Relaxed structures: P-6m2 WC(10-10) on P63mc AlN(10-10)

11 cells of WC(10-10) on 6 of AlN(10-10), with [1-21-1] along [1-210]; the film is strained by +2.0% and +0.2% in the plane and −0.6% along its normal. The learned potential PET-MAD placed the film on the substrate, for up to three pairs of terminations. DFT then relaxed up to 6 Å on each side of the interface, with the rest of the substrate held and the rest of the film rigid, and the same atoms of each slab alone.

The interface (84 Al, 55 C, 84 N and 55 W atoms), relaxed in r2SCAN+rVV10:
278
Lattice="-9.3047 0 0 -3.1016 -9.9436 0 0 0 43.2" pbc="T T F"
N -9.306 -6.856 6.91
N -6.205 -6.856 6.91
N -3.103 -6.856 6.91
N -9.306 -1.884 6.91
N -6.205 -1.884 6.91
N -3.103 -1.884 6.91
Al -9.308 -5.106 7.106
Al -6.206 -5.106 7.106
Al -3.104 -5.106 7.106
Al -9.308 -0.134 7.106
Al -6.206 -0.134 7.106
Al -3.104 -0.134 7.106
N -10.858 -9.339 7.739
N -7.757 -9.339 7.739
N -4.655 -9.339 7.739
Al -10.856 -7.439 7.676
Al -7.755 -7.439 7.676
Al -4.653 -7.439 7.676
N -7.756 -4.367 7.739
N -4.655 -4.367 7.739
N -1.553 -4.367 7.739
Al -7.755 -2.468 7.676
Al -4.653 -2.468 7.676
Al -1.552 -2.468 7.676
N -10.857 -6.879 9.549
N -7.755 -6.879 9.549
N -4.654 -6.879 9.549
N -7.755 -1.907 9.549
N -4.654 -1.907 9.549
N -1.552 -1.907 9.549
Al -10.857 -4.994 9.585
Al -7.755 -4.994 9.585
Al -4.654 -4.994 9.585
Al -7.755 -0.023 9.585
Al -4.653 -0.023 9.585
Al -1.552 -0.023 9.585
N -9.306 -9.357 10.435
N -6.205 -9.357 10.435
N -3.103 -9.357 10.435
Al -9.306 -7.454 10.431
Al -6.204 -7.454 10.431
Al -3.103 -7.454 10.431
N -9.306 -4.386 10.435
N -6.205 -4.386 10.435
N -3.103 -4.386 10.435
Al -9.306 -2.482 10.431
Al -6.204 -2.482 10.431
Al -3.103 -2.482 10.431
N -9.305 -6.878 12.23
N -6.203 -6.878 12.23
N -3.102 -6.878 12.23
Al -9.305 -4.98 12.23
Al -6.203 -4.98 12.23
Al -3.102 -4.98 12.23
N -9.305 -1.906 12.23
N -6.203 -1.906 12.23
N -3.102 -1.906 12.23
Al -9.305 -0.008 12.23
Al -6.203 -0.008 12.23
Al -3.102 -0.008 12.23
N -10.855 -9.364 13.125
N -7.754 -9.364 13.125
N -4.652 -9.364 13.125
Al -10.856 -7.466 13.125
Al -7.754 -7.466 13.125
Al -4.652 -7.466 13.125
N -7.754 -4.392 13.125
N -4.652 -4.392 13.125
N -1.551 -4.392 13.125
Al -7.754 -2.494 13.125
Al -4.652 -2.494 13.125
Al -1.551 -2.494 13.125
N -10.855 -6.878 14.916
N -7.754 -6.878 14.916
N -4.652 -6.878 14.916
Al -10.855 -4.98 14.916
Al -7.754 -4.98 14.916
Al -4.652 -4.98 14.916
N -7.754 -1.906 14.916
N -4.652 -1.906 14.916
N -1.551 -1.906 14.916
Al -7.754 -0.008 14.916
Al -4.652 -0.008 14.916
Al -1.551 -0.008 14.916
N -9.305 -9.364 15.811
N -6.203 -9.364 15.811
N -3.102 -9.364 15.811
Al -9.305 -7.466 15.811
Al -6.203 -7.466 15.811
Al -3.102 -7.466 15.811
N -9.305 -4.392 15.811
N -6.203 -4.392 15.811
N -3.102 -4.392 15.811
Al -9.305 -2.494 15.811
Al -6.203 -2.494 15.811
Al -3.102 -2.494 15.811
N -9.305 -6.878 17.602
N -6.203 -6.878 17.602
N -3.102 -6.878 17.602
Al -9.305 -4.98 17.602
Al -6.203 -4.98 17.602
Al -3.102 -4.98 17.602
N -9.305 -1.906 17.602
N -6.203 -1.906 17.602
N -3.102 -1.906 17.602
Al -9.305 -0.008 17.602
Al -6.203 -0.008 17.602
Al -3.102 -0.008 17.602
N -10.855 -9.364 18.497
N -7.754 -9.364 18.497
N -4.652 -9.364 18.497
Al -10.856 -7.466 18.497
Al -7.754 -7.466 18.497
Al -4.652 -7.466 18.497
N -7.754 -4.392 18.497
N -4.652 -4.392 18.497
N -1.551 -4.392 18.497
Al -7.754 -2.494 18.497
Al -4.652 -2.494 18.497
Al -1.551 -2.494 18.497
N -10.847 -6.891 20.283
N -7.761 -6.875 20.275
N -4.645 -6.856 20.282
Al -10.851 -4.994 20.279
Al -7.765 -4.979 20.304
Al -4.662 -4.958 20.31
N -7.767 -1.905 20.284
N -4.659 -1.9 20.274
N -1.564 -1.895 20.26
Al -7.741 -0.006 20.318
Al -4.642 -0.003 20.32
Al -1.56 -0.004 20.285
Al -9.334 -2.505 21.149
N -3.123 -9.357 21.162
N -6.184 -9.327 21.238
Al -9.295 -7.492 21.172
Al -3.101 -7.473 21.165
Al -6.202 -7.429 21.163
N -9.326 -4.407 21.229
N -6.237 -4.374 21.213
N -3.072 -4.373 21.163
Al -6.21 -2.482 21.175
Al -3.107 -2.472 21.161
N -9.273 -9.384 21.263
N -9.306 -6.899 22.949
N -3.042 -6.853 22.948
N -6.231 -6.784 22.909
Al -3.079 -4.983 22.942
N -9.414 -1.921 22.901
N -3.125 -1.824 22.909
Al -0.037 -0.025 22.948
Al -9.362 -5.022 23.026
N -6.207 -1.948 22.954
Al -6.148 -9.896 23.057
Al -6.214 -4.89 23.059
Al -6.189 -0.088 23.129
N -4.569 -4.391 23.737
N -10.928 -9.473 23.761
Al -10.834 -7.633 23.774
Al -7.728 -7.394 23.825
Al -4.658 -7.199 23.825
Al -7.829 -2.36 23.841
N -4.564 -9.141 23.948
Al -4.64 -2.564 23.874
Al -1.656 -2.433 23.895
N -7.649 -9.316 24.045
N -1.599 -4.471 24.045
N -7.912 -4.338 24.018
C -4.172 -8.915 25.449
C -7.048 -9.674 25.485
C -1.965 -5.056 25.451
C -8.396 -4.297 25.511
C -2.917 -2.468 25.646
C -10.541 -7.788 25.736
C -7.716 -6.979 25.736
C -4.9 -6.232 25.665
C -9.437 -1.622 25.675
C -5.732 -3.287 25.764
C -6.599 -0.721 25.791
W -11.52 -9.719 26.26
W -3.924 -4.29 26.276
W -1.958 -0.708 26.348
W -8.753 -8.814 26.403
W -5.929 -7.911 26.412
W -3.067 -6.995 26.362
W -9.513 -6.085 26.387
W -6.687 -5.184 26.387
W -1.067 -3.369 26.39
W -4.777 -1.593 26.424
W -7.568 -2.438 26.451
C -5.484 -9.274 28.023
C -2.669 -8.369 27.987
C -3.471 -5.626 27.986
C -9.951 -4.733 28.027
C -1.52 -2.023 28.044
C -9.137 -7.447 28.064
C -6.306 -6.541 28.06
C -7.136 -3.85 28.071
C -4.312 -2.95 28.059
C -8.03 -1.093 28.068
C -5.194 -0.196 28.074
W -10.134 -9.254 28.872
W -7.302 -8.354 28.882
W -4.479 -7.449 28.858
W -10.963 -6.546 28.857
W -8.136 -5.639 28.877
W -5.305 -4.737 28.866
W -2.499 -3.838 28.864
W -8.99 -2.926 28.886
W -6.166 -2.023 28.891
W -3.347 -1.124 28.88
W -0.539 -0.213 28.86
C -6.873 -9.709 30.545
C -4.053 -8.805 30.545
C -10.538 -7.901 30.545
C -7.719 -6.997 30.545
C -4.899 -6.093 30.545
C -2.08 -5.189 30.545
C -8.565 -4.285 30.545
C -5.745 -3.381 30.545
C -2.925 -2.477 30.545
C -9.411 -1.573 30.545
C -6.591 -0.669 30.545
W -11.528 -9.707 31.374
W -8.709 -8.803 31.374
W -5.889 -7.899 31.374
W -3.07 -6.995 31.374
W -9.555 -6.091 31.374
W -6.735 -5.188 31.374
W -3.915 -4.284 31.374
W -1.096 -3.38 31.374
W -7.581 -2.476 31.374
W -4.761 -1.572 31.374
W -1.942 -0.668 31.374
C -5.467 -9.257 33.042
C -2.647 -8.353 33.042
C -9.132 -7.449 33.042
C -6.313 -6.545 33.042
C -3.493 -5.641 33.042
C -9.978 -4.737 33.042
C -7.158 -3.833 33.042
C -4.339 -2.929 33.042
C -1.519 -2.025 33.042
C -8.004 -1.121 33.042
C -5.185 -0.217 33.042
W -10.12 -9.255 33.888
W -7.3 -8.351 33.888
W -4.48 -7.447 33.888
W -10.965 -6.543 33.888
W -8.146 -5.639 33.888
W -5.326 -4.735 33.888
W -2.506 -3.831 33.888
W -8.992 -2.927 33.888
W -6.172 -2.023 33.888
W -3.352 -1.119 33.888
W -0.533 -0.215 33.888
C -6.881 -9.71 35.593
C -4.062 -8.806 35.593
C -10.547 -7.902 35.593
C -7.727 -6.998 35.593
C -4.908 -6.094 35.593
C -2.088 -5.19 35.593
C -8.573 -4.286 35.593
C -5.753 -3.382 35.593
C -2.934 -2.478 35.593
C -9.419 -1.574 35.593
C -6.599 -0.67 35.593
W -11.534 -9.71 36.294
W -8.714 -8.806 36.294
W -5.894 -7.902 36.294
W -3.075 -6.998 36.294
W -9.56 -6.094 36.294
W -6.74 -5.19 36.294
W -3.921 -4.286 36.294
W -1.101 -3.382 36.294
W -7.586 -2.478 36.294
W -4.766 -1.575 36.294
W -1.947 -0.671 36.294

The strained slab of P-6m2 WC(10-10) alone (55 C and 55 W atoms), relaxed in r2SCAN+rVV10:
110
Lattice="-9.3047 0 0 -3.1016 -9.9436 0 0 0 24" pbc="T T F"
C -6.89 -9.692 6.722
C -4.07 -8.788 6.722
C -10.555 -7.884 6.722
C -7.736 -6.98 6.722
C -4.916 -6.076 6.722
C -2.097 -5.172 6.722
C -8.582 -4.268 6.722
C -5.762 -3.364 6.722
C -2.943 -2.46 6.722
C -9.428 -1.556 6.722
C -6.608 -0.652 6.722
W -11.542 -9.692 7.314
W -8.723 -8.788 7.314
W -5.903 -7.884 7.314
W -3.084 -6.98 7.314
W -9.569 -6.076 7.314
W -6.749 -5.172 7.314
W -3.929 -4.268 7.314
W -1.11 -3.364 7.314
W -7.595 -2.46 7.314
W -4.775 -1.556 7.314
W -1.956 -0.652 7.314
C -5.48 -9.24 9.022
C -2.66 -8.336 9.022
C -9.145 -7.432 9.022
C -6.326 -6.528 9.022
C -3.506 -5.624 9.022
C -9.991 -4.72 9.022
C -7.172 -3.816 9.022
C -4.352 -2.912 9.022
C -1.532 -2.008 9.022
C -8.018 -1.104 9.022
C -5.198 -0.2 9.022
W -10.132 -9.24 9.841
W -7.313 -8.336 9.841
W -4.493 -7.432 9.841
W -10.978 -6.528 9.841
W -8.159 -5.624 9.841
W -5.339 -4.72 9.841
W -2.519 -3.816 9.841
W -9.004 -2.912 9.841
W -6.185 -2.008 9.841
W -3.365 -1.104 9.841
W -0.546 -0.2 9.841
C -6.889 -9.692 11.515
C -4.069 -8.788 11.515
C -10.554 -7.884 11.515
C -7.734 -6.98 11.515
C -4.915 -6.076 11.515
C -2.095 -5.172 11.515
C -8.58 -4.268 11.515
C -5.761 -3.364 11.515
C -2.941 -2.46 11.515
C -9.426 -1.556 11.515
C -6.607 -0.652 11.515
W -11.544 -9.691 12.343
W -8.724 -8.787 12.343
W -5.905 -7.883 12.343
W -3.085 -6.979 12.343
W -9.57 -6.075 12.343
W -6.751 -5.171 12.343
W -3.931 -4.267 12.343
W -1.111 -3.363 12.343
W -7.597 -2.459 12.343
W -4.777 -1.555 12.343
W -1.957 -0.651 12.343
C -5.482 -9.24 14.011
C -2.663 -8.336 14.011
C -9.148 -7.432 14.011
C -6.328 -6.528 14.011
C -3.509 -5.624 14.011
C -9.994 -4.72 14.011
C -7.174 -3.816 14.011
C -4.354 -2.912 14.011
C -1.535 -2.008 14.011
C -8.02 -1.104 14.011
C -5.2 -0.2 14.011
W -10.135 -9.238 14.858
W -7.316 -8.334 14.858
W -4.496 -7.43 14.858
W -10.981 -6.527 14.858
W -8.161 -5.622 14.858
W -5.342 -4.718 14.858
W -2.522 -3.815 14.858
W -9.007 -2.911 14.858
W -6.188 -2.007 14.858
W -3.368 -1.103 14.858
W -0.548 -0.199 14.858
C -6.897 -9.693 16.563
C -4.077 -8.79 16.563
C -10.562 -7.886 16.563
C -7.743 -6.982 16.563
C -4.923 -6.078 16.563
C -2.104 -5.174 16.563
C -8.589 -4.27 16.563
C -5.769 -3.366 16.563
C -2.95 -2.462 16.563
C -9.435 -1.558 16.563
C -6.615 -0.654 16.563
W -11.549 -9.694 17.264
W -8.73 -8.79 17.264
W -5.91 -7.886 17.264
W -3.09 -6.982 17.264
W -9.575 -6.078 17.264
W -6.756 -5.174 17.264
W -3.936 -4.27 17.264
W -1.117 -3.366 17.264
W -7.602 -2.462 17.264
W -4.782 -1.558 17.264
W -1.963 -0.654 17.264
